Relaxed structures: Pca21 CoAsS(010) on F-43m AlP(110)

2 cells of CoAsS(010) on 3 of AlP(110), with [001] along [001]; the film is strained by +4.5% and −1.4% in the plane and −0.3% along its normal. The learned potential PET-MAD placed the film on the substrate, for up to three pairs of terminations. DFT then relaxed up to 6 Å on each side of the interface, with the rest of the substrate held and the rest of the film rigid, and the same atoms of each slab alone.

The interface (30 Al, 32 As, 32 Co, 30 P and 32 S atoms), relaxed in r2SCAN+rVV10:
156
Lattice="0 5.4636 0 -11.59 0 0 0 0 53.76" pbc="T T F"
P -7.732 1.223 6.968
P -3.868 1.223 6.968
P -0.005 1.223 6.968
Al -9.663 2.326 7.576
Al -5.799 2.326 7.576
Al -1.936 2.326 7.576
Al -7.728 0.003 8.99
Al -3.864 0.003 8.99
Al -0.001 0.003 8.99
P -9.66 4.099 9.085
P -5.797 4.099 9.085
P -1.934 4.099 9.085
P -7.727 1.342 10.983
P -3.863 1.342 10.983
P 0 1.342 10.983
Al -9.657 2.717 11.022
Al -5.794 2.717 11.022
Al -1.93 2.717 11.022
Al -7.727 0 12.93
Al -3.863 0 12.93
Al 0 0 12.93
P -9.658 4.098 12.93
P -5.795 4.098 12.93
P -1.932 4.098 12.93
P -7.727 1.366 14.862
P -3.863 1.366 14.862
P 0 1.366 14.862
Al -9.658 2.732 14.862
Al -5.795 2.732 14.862
Al -1.932 2.732 14.862
Al -7.727 0 16.794
Al -3.863 0 16.794
Al 0 0 16.794
P -9.658 4.098 16.794
P -5.795 4.098 16.794
P -1.932 4.098 16.794
P -7.727 1.366 18.725
P -3.863 1.366 18.725
P 0 1.366 18.725
Al -9.658 2.732 18.725
Al -5.795 2.732 18.725
Al -1.932 2.732 18.725
P -1.934 4.118 20.626
Al -11.545 5.4 20.582
Al -7.708 0.046 20.704
P -9.597 4.086 20.671
P -5.821 4.071 20.696
Al -3.895 5.435 20.651
P -11.544 1.422 22.375
Al -1.932 2.629 22.447
P -3.86 1.347 22.558
Al -9.646 2.754 22.639
P -7.722 1.336 22.732
Al -5.748 2.717 22.671
Al -11.561 0.076 24.218
P -1.928 4.234 24.164
Al -7.681 5.113 24.478
Al -3.731 0.216 24.635
P -9.894 4.018 24.613
P -5.497 4.087 24.559
S -0.349 1.271 26.182
S -6.289 1.338 26.321
S -1.702 4.013 26.288
S -7.525 4.107 26.614
Co -2.514 0.558 26.827
Co -11.143 3.337 26.787
Co -5.516 3.348 26.828
Co -8.226 0.629 27.082
As -3.279 2.634 27.392
As -10.481 5.435 27.536
As -4.699 5.427 27.453
As -9.047 2.689 27.57
As -6.08 2.673 29.026
As -0.31 2.673 28.966
As -1.813 5.411 28.986
As -7.575 5.393 29.131
Co -11.19 0.569 29.699
Co -5.356 0.573 29.711
Co -8.34 3.295 29.75
Co -2.521 3.298 29.66
S -3.186 1.217 30.312
S -10.525 3.948 30.309
S -4.691 3.956 30.309
S -8.996 1.226 30.355
S -6.081 1.208 31.766
S -0.286 1.208 31.766
S -7.61 3.94 31.766
S -1.815 3.94 31.766
Co -8.268 0.559 32.376
Co -2.473 0.559 32.376
Co -11.216 3.296 32.374
Co -5.421 3.296 32.374
As -8.993 2.663 33.093
As -3.198 2.663 33.093
As -10.494 5.397 33.09
As -4.699 5.397 33.09
As -6.096 2.663 34.533
As -0.301 2.663 34.533
As -7.594 5.395 34.535
As -1.799 5.395 34.535
Co -11.165 0.558 35.249
Co -5.37 0.558 35.249
Co -8.32 3.299 35.251
Co -2.525 3.299 35.251
S -8.979 1.21 35.858
S -3.184 1.21 35.858
S -10.507 3.939 35.858
S -4.712 3.939 35.858
S -6.081 1.208 37.301
S -0.286 1.208 37.301
S -7.61 3.94 37.301
S -1.815 3.94 37.301
Co -8.268 0.559 37.911
Co -2.473 0.559 37.911
Co -11.216 3.296 37.909
Co -5.421 3.296 37.909
As -8.993 2.663 38.627
As -3.198 2.663 38.627
As -10.494 5.397 38.625
As -4.699 5.397 38.625
As -6.096 2.663 40.068
As -0.301 2.663 40.068
As -7.594 5.395 40.069
As -1.799 5.395 40.069
Co -11.165 0.558 40.783
Co -5.37 0.558 40.783
Co -8.32 3.299 40.785
Co -2.525 3.299 40.785
S -8.979 1.21 41.393
S -3.184 1.21 41.393
S -10.507 3.939 41.393
S -4.712 3.939 41.393
S -6.097 1.216 42.836
S -0.302 1.216 42.836
S -7.594 3.947 42.839
S -1.799 3.947 42.839
Co -8.248 0.552 43.428
Co -2.453 0.552 43.428
Co -11.237 3.284 43.428
Co -5.442 3.284 43.428
As -9.007 2.644 44.116
As -3.212 2.644 44.116
As -10.479 5.377 44.111
As -4.684 5.377 44.111
As -6.105 2.647 45.683
As -0.31 2.647 45.683
As -7.587 5.378 45.685
As -1.792 5.378 45.685
Co -11.072 0.531 46.186
Co -5.277 0.531 46.186
Co -8.415 3.263 46.19
Co -2.62 3.263 46.19
S -9.059 1.28 46.838
S -3.264 1.28 46.838
S -10.427 4.013 46.833
S -4.632 4.013 46.833

The strained slab of Pca21 CoAsS(010) alone (32 As, 32 Co and 32 S atoms), relaxed in r2SCAN+rVV10:
96
Lattice="0 5.4636 0 -11.59 0 0 0 0 33.6" pbc="T T F"
S -6.14 1.325 6.526
S -0.345 1.325 6.526
S -7.511 4.057 6.527
S -1.717 4.057 6.527
Co -8.169 0.564 7.18
Co -2.374 0.563 7.181
Co -11.278 3.295 7.18
Co -5.483 3.295 7.18
As -8.975 2.682 7.686
As -3.18 2.682 7.686
As -10.472 5.414 7.686
As -4.677 5.413 7.686
As -6.085 2.641 9.246
As -0.29 2.641 9.246
As -7.566 5.372 9.246
As -1.771 5.372 9.246
Co -11.133 0.55 9.918
Co -5.338 0.55 9.918
Co -8.314 3.282 9.919
Co -2.519 3.282 9.919
S -8.963 1.201 10.537
S -3.168 1.201 10.537
S -10.483 3.934 10.536
S -4.688 3.934 10.536
S -6.062 1.199 11.986
S -0.267 1.199 11.986
S -7.591 3.931 11.986
S -1.796 3.931 11.986
Co -8.248 0.55 12.595
Co -2.453 0.55 12.595
Co -11.196 3.286 12.594
Co -5.401 3.286 12.594
As -8.973 2.654 13.312
As -3.178 2.654 13.312
As -10.474 5.387 13.31
As -4.679 5.387 13.31
As -6.076 2.653 14.752
As -0.281 2.653 14.752
As -7.574 5.386 14.754
As -1.779 5.386 14.754
Co -11.145 0.549 15.468
Co -5.35 0.549 15.468
Co -8.3 3.289 15.47
Co -2.505 3.289 15.47
S -8.96 1.201 16.078
S -3.165 1.201 16.078
S -10.487 3.929 16.077
S -4.692 3.929 16.077
S -6.062 1.199 17.52
S -0.267 1.199 17.52
S -7.591 3.931 17.521
S -1.796 3.931 17.521
Co -8.248 0.55 18.13
Co -2.453 0.55 18.13
Co -11.196 3.286 18.129
Co -5.401 3.286 18.129
As -8.973 2.654 18.847
As -3.178 2.654 18.847
As -10.474 5.387 18.845
As -4.679 5.387 18.845
As -6.076 2.653 20.287
As -0.281 2.653 20.287
As -7.574 5.386 20.289
As -1.779 5.386 20.289
Co -11.145 0.549 21.003
Co -5.35 0.549 21.003
Co -8.3 3.289 21.005
Co -2.505 3.289 21.005
S -8.96 1.201 21.613
S -3.165 1.201 21.613
S -10.487 3.929 21.612
S -4.692 3.929 21.612
S -6.078 1.206 23.055
S -0.283 1.206 23.055
S -7.574 3.938 23.058
S -1.779 3.938 23.058
Co -8.228 0.542 23.648
Co -2.433 0.542 23.648
Co -11.218 3.274 23.647
Co -5.423 3.274 23.647
As -8.987 2.634 24.335
As -3.192 2.634 24.335
As -10.459 5.367 24.331
As -4.664 5.367 24.331
As -6.085 2.637 25.903
As -0.29 2.637 25.903
As -7.567 5.368 25.905
As -1.772 5.368 25.905
Co -11.052 0.522 26.406
Co -5.257 0.522 26.406
Co -8.395 3.253 26.409
Co -2.6 3.253 26.409
S -9.039 1.27 27.057
S -3.244 1.27 27.057
S -10.407 4.004 27.052
S -4.612 4.004 27.052
